Relaxed structures: Cd2PAt

In Cd2PAt, a fraction x of the P atoms was replaced by As. Every composition used one cell of 8 atoms with 2 of these sites, and the atoms and the lattice relaxed.

Cd2PAt (I-42d), relaxed in HSE06 (our DFT code):
{"group": "I-42d", "cell": {"a": 6.528, "c": 12.621}, "sites": [["At", "4b", 0, 0, 0.5], ["Cd", "8d", 0.1548, 0.75, 0.125], ["P", "4a", 0, 0, 0]]}

Cd2PAt (I-42d), relaxed in SCAN (VASP):
{"group": "I-42d", "cell": {"a": 6.438, "c": 12.663}, "sites": [["At", "4b", 0, 0, 0.5], ["Cd", "8d", 0.1569, 0.75, 0.125], ["P", "4a", 0, 0, 0]]}

Cd2PAt (I-42d), relaxed in r2SCAN-L (VASP):
{"group": "I-42d", "cell": {"a": 6.516, "c": 12.676}, "sites": [["At", "4b", 0, 0, 0.5], ["Cd", "8d", 0.1551, 0.75, 0.125], ["P", "4a", 0, 0, 0]]}

Cd2PAt (I-42d), relaxed in MN15 (VASP):
{"group": "I-42d", "cell": {"a": 6.49, "c": 12.505}, "sites": [["At", "4b", 0, 0, 0.5], ["Cd", "8d", 0.1511, 0.75, 0.125], ["P", "4a", 0, 0, 0]]}

Cd4AsPAt2 (I-4), relaxed in PBEsol (our DFT code):
{"group": "I-4", "cell": {"a": 6.444, "c": 12.732}, "sites": [["As", "2c", 0, 0.5, 0.25], ["At", "2b", 0, 0, 0.5], ["At", "2d", 0, 0.5, 0.75], ["Cd", "8g", 0.1667, 0.7558, 0.1229], ["P", "2a", 0, 0, 0]]}

Cd4AsPAt2 (I-4), relaxed in r2SCAN (our DFT code):
{"group": "I-4", "cell": {"a": 6.531, "c": 12.835}, "sites": [["As", "2c", 0, 0.5, 0.25], ["At", "2b", 0, 0, 0.5], ["At", "2d", 0, 0.5, 0.75], ["Cd", "8g", 0.1617, 0.7553, 0.1229], ["P", "2a", 0, 0, 0]]}

Cd4AsPAt2 (I-4), relaxed in SCAN (VASP):
{"group": "I-4", "cell": {"a": 6.479, "c": 12.829}, "sites": [["As", "2c", 0, 0.5, 0.25], ["At", "2b", 0, 0, 0.5], ["At", "2d", 0, 0.5, 0.75], ["Cd", "8g", 0.1631, 0.7553, 0.123], ["P", "2a", 0, 0, 0]]}

Cd4AsPAt2 (I-4), relaxed in r2SCAN-L (VASP):
{"group": "I-4", "cell": {"a": 6.551, "c": 12.875}, "sites": [["As", "2c", 0, 0.5, 0.25], ["At", "2b", 0, 0, 0.5], ["At", "2d", 0, 0.5, 0.75], ["Cd", "8g", 0.1625, 0.7556, 0.1228], ["P", "2a", 0, 0, 0]]}

Cd2AsAt (I-42d), relaxed in PBEsol (our DFT code):
{"group": "I-42d", "cell": {"a": 6.489, "c": 12.918}, "sites": [["As", "4a", 0, 0, 0], ["At", "4b", 0, 0, 0.5], ["Cd", "8d", 0.1737, 0.75, 0.125]]}

Cd2AsAt (I-42d), relaxed in r2SCAN (our DFT code):
{"group": "I-42d", "cell": {"a": 6.572, "c": 13.023}, "sites": [["As", "4a", 0, 0, 0], ["At", "4b", 0, 0, 0.5], ["Cd", "8d", 0.1684, 0.75, 0.125]]}

Cd2AsAt (I-42d), relaxed in SCAN (VASP):
{"group": "I-42d", "cell": {"a": 6.532, "c": 12.934}, "sites": [["As", "4a", 0, 0, 0], ["At", "4b", 0, 0, 0.5], ["Cd", "8d", 0.1718, 0.75, 0.125]]}

Cd2AsAt (I-42d), relaxed in r2SCAN-L (VASP):
{"group": "I-42d", "cell": {"a": 6.59, "c": 13.081}, "sites": [["As", "4a", 0, 0, 0], ["At", "4b", 0, 0, 0.5], ["Cd", "8d", 0.1693, 0.75, 0.125]]}
